Relaxed structures from a DFT study of the reaction H(g) + H* → H2(g) (abstraction by a radical) at a surface Si atom on H-covered Si(111)

They can include metastable forms and reference structures, such as a clean host or a free molecule. Learned potentials proposed many of the starting structures, and made any amorphous part.

A slab (H18Si72), relaxed in r2SCAN+rVV10 with the first 27 atoms held:
90
Lattice="11.5311 0 0 -5.7655 9.9862 0 0 0 30" pbc="T T F"
H 0 0 6
H 3.844 0 6
H 7.687 0 6
H -1.922 3.329 6
H 1.922 3.329 6
H 5.765 3.329 6
H -3.844 6.657 6
H 0 6.657 6
H 3.844 6.657 6
Si 0 0 7.49
Si 3.844 0 7.49
Si 7.687 0 7.49
Si -1.922 3.329 7.49
Si 1.922 3.329 7.49
Si 5.765 3.329 7.49
Si -3.844 6.657 7.49
Si 0 6.657 7.49
Si 3.844 6.657 7.49
Si 0 2.219 8.275
Si 3.844 2.219 8.275
Si 7.687 2.219 8.275
Si -1.922 5.548 8.275
Si 1.922 5.548 8.275
Si 5.766 5.548 8.275
Si -3.844 8.877 8.275
Si 0 8.877 8.275
Si 3.844 8.877 8.275
Si 0 2.219 10.624
Si 3.844 2.219 10.624
Si 7.688 2.219 10.624
Si -1.921 5.547 10.624
Si 1.922 5.547 10.624
Si 5.766 5.547 10.624
Si -3.843 8.876 10.624
Si 0.001 8.876 10.624
Si 3.844 8.876 10.624
Si 1.923 1.109 11.41
Si 5.766 1.109 11.41
Si 9.61 1.109 11.41
Si 0.001 4.437 11.41
Si 3.845 4.437 11.41
Si 7.688 4.438 11.41
Si -1.921 7.766 11.41
Si 1.923 7.766 11.41
Si 5.767 7.766 11.41
Si 1.923 1.108 13.763
Si 5.767 1.108 13.763
Si 9.611 1.108 13.763
Si 0.002 4.437 13.763
Si 3.845 4.437 13.763
Si 7.689 4.437 13.763
Si -1.92 7.765 13.763
Si 1.923 7.765 13.763
Si 5.767 7.765 13.763
Si -1.92 3.327 14.549
Si 1.924 3.327 14.549
Si 5.768 3.327 14.549
Si -3.842 6.655 14.549
Si 0.002 6.655 14.549
Si 3.846 6.655 14.549
Si -5.763 9.984 14.549
Si -1.92 9.984 14.549
Si 1.924 9.984 14.549
Si -1.919 3.326 16.901
Si 1.925 3.326 16.901
Si 5.768 3.327 16.901
Si -3.842 6.655 16.901
Si 0.002 6.655 16.901
Si 3.846 6.655 16.901
Si -5.763 9.983 16.901
Si -1.919 9.984 16.901
Si 1.924 9.984 16.901
Si 0.003 2.216 17.663
Si 3.847 2.216 17.663
Si 7.69 2.216 17.663
Si -1.919 5.545 17.663
Si 1.924 5.545 17.663
Si 5.768 5.545 17.663
Si -3.841 8.874 17.663
Si 0.003 8.874 17.663
Si 3.846 8.874 17.663
H 0.003 2.216 19.159
H 3.848 2.217 19.159
H 7.69 2.216 19.159
H -1.919 5.545 19.159
H 1.924 5.545 19.159
H 5.768 5.545 19.159
H -3.84 8.874 19.159
H 0.003 8.874 19.159
H 3.847 8.874 19.159

A slab (H19Si72, net moment 1 μB), relaxed in r2SCAN+rVV10 with the first 27 atoms held:
91
Lattice="11.5311 0 0 -5.7655 9.9862 0 0 0 30" pbc="T T F"
H 0 0 6
H 3.844 0 6
H 7.687 0 6
H -1.922 3.329 6
H 1.922 3.329 6
H 5.765 3.329 6
H -3.844 6.657 6
H 0 6.657 6
H 3.844 6.657 6
Si 0 0 7.49
Si 3.844 0 7.49
Si 7.687 0 7.49
Si -1.922 3.329 7.49
Si 1.922 3.329 7.49
Si 5.765 3.329 7.49
Si -3.844 6.657 7.49
Si 0 6.657 7.49
Si 3.844 6.657 7.49
Si 0 2.219 8.275
Si 3.844 2.219 8.275
Si 7.687 2.219 8.275
Si -1.922 5.548 8.275
Si 1.922 5.548 8.275
Si 5.766 5.548 8.275
Si -3.844 8.877 8.275
Si 0 8.877 8.275
Si 3.844 8.877 8.275
Si -0.001 2.219 10.624
Si 3.844 2.219 10.624
Si 7.688 2.22 10.624
Si -1.923 5.549 10.625
Si 1.923 5.549 10.624
Si 5.766 5.55 10.625
Si -3.843 8.878 10.625
Si -0.001 8.878 10.625
Si 3.844 8.877 10.624
Si 1.923 1.11 11.41
Si 5.766 1.11 11.409
Si 9.61 1.11 11.41
Si 0 4.439 11.41
Si 3.845 4.438 11.41
Si 7.688 4.439 11.411
Si -1.921 7.767 11.411
Si 1.922 7.768 11.41
Si 5.766 7.768 11.41
Si 1.923 1.112 13.764
Si 5.767 1.111 13.762
Si 9.609 1.11 13.763
Si 0 4.438 13.764
Si 3.844 4.44 13.763
Si 7.687 4.439 13.764
Si -1.921 7.769 13.763
Si 1.922 7.769 13.763
Si 5.768 7.769 13.764
Si 0.002 0.001 14.55
Si 3.845 0.002 14.549
Si 7.688 0.002 14.549
Si -1.921 3.329 14.55
Si 0.001 6.658 14.549
Si 1.922 3.33 14.55
Si 5.767 3.33 14.55
Si -3.843 6.658 14.551
Si 3.845 6.658 14.55
Si 0.002 0.002 16.902
Si 3.844 0.002 16.901
Si 7.688 0.002 16.903
Si -1.921 3.33 16.901
Si 1.923 3.331 16.903
Si 5.767 3.33 16.903
Si -3.842 6.659 16.904
Si 0 6.658 16.902
Si 3.845 6.659 16.903
Si 0.001 2.221 17.665
Si 3.846 2.221 17.665
Si 7.689 2.22 17.665
Si -1.919 5.549 17.665
Si 1.923 5.55 17.665
Si 5.768 5.55 17.665
Si -3.842 8.878 17.666
Si 0 8.878 17.664
Si 3.845 8.878 17.666
H 0.001 2.22 19.16
H 3.844 2.22 19.162
H 7.69 2.223 19.161
H -1.916 5.548 19.162
H 5.769 5.55 19.161
H 1.925 5.552 19.162
H -3.843 8.878 19.162
H -0.003 8.882 19.16
H 3.845 8.877 19.162
H 1.986 5.516 23.583

A slab (H17Si72, net moment 1 μB), relaxed in r2SCAN+rVV10 with the first 27 atoms held:
89
Lattice="11.5311 0 0 -5.7655 9.9862 0 0 0 30" pbc="T T F"
H 0 0 6
H 3.844 0 6
H 7.687 0 6
H -1.922 3.329 6
H 1.922 3.329 6
H 5.765 3.329 6
H -3.844 6.657 6
H 0 6.657 6
H 3.844 6.657 6
Si 0 0 7.49
Si 3.844 0 7.49
Si 7.687 0 7.49
Si -1.922 3.329 7.49
Si 1.922 3.329 7.49
Si 5.765 3.329 7.49
Si -3.844 6.657 7.49
Si 0 6.657 7.49
Si 3.844 6.657 7.49
Si 0 2.219 8.275
Si 3.844 2.219 8.275
Si 7.687 2.219 8.275
Si -1.922 5.548 8.275
Si 1.922 5.548 8.275
Si 5.766 5.548 8.275
Si -3.844 8.877 8.275
Si 0 8.877 8.275
Si 3.844 8.877 8.275
Si 0 2.22 10.625
Si 3.844 2.22 10.625
Si 7.688 2.219 10.624
Si -1.921 5.547 10.624
Si 1.922 5.548 10.626
Si 5.765 5.547 10.625
Si -3.844 8.876 10.621
Si 0.001 8.876 10.624
Si 3.843 8.877 10.625
Si 1.922 1.109 11.406
Si 5.766 1.109 11.41
Si 9.61 1.109 11.41
Si 0.001 4.438 11.413
Si 3.844 4.438 11.413
Si 7.688 4.438 11.41
Si -1.922 7.767 11.406
Si 1.923 7.766 11.413
Si 5.767 7.767 11.406
Si 1.923 1.105 13.758
Si 5.767 1.109 13.763
Si 9.61 1.109 13.763
Si 0.002 4.438 13.768
Si 3.844 4.438 13.768
Si 7.689 4.437 13.763
Si -1.924 7.768 13.758
Si 1.923 7.766 13.768
Si 5.769 7.768 13.758
Si 1.923 3.323 14.549
Si -3.842 6.657 14.546
Si -0.002 6.659 14.548
Si 3.849 6.659 14.549
Si -5.764 9.985 14.546
Si -1.921 9.985 14.546
Si 7.689 -0.001 14.551
Si -1.921 3.327 14.55
Si 5.768 3.327 14.55
Si 7.689 -0.001 16.902
Si -1.92 3.327 16.902
Si 1.924 3.319 16.908
Si 5.768 3.327 16.902
Si -3.842 6.657 16.898
Si -0.006 6.661 16.908
Si 3.853 6.66 16.908
Si -5.763 9.984 16.898
Si -1.92 9.985 16.898
Si 1.924 5.546 17.582
Si -0.001 2.215 17.666
Si 3.85 2.215 17.666
Si 7.69 2.218 17.665
Si -1.924 5.545 17.666
Si 5.772 5.545 17.666
Si -3.841 8.875 17.661
Si 0.001 8.88 17.666
Si 3.847 8.879 17.667
H -0.003 2.209 19.162
H 3.852 2.21 19.162
H 7.69 2.218 19.161
H -1.93 5.546 19.161
H 5.779 5.546 19.162
H -3.841 8.876 19.157
H -0.003 8.884 19.162
H 3.851 8.883 19.162
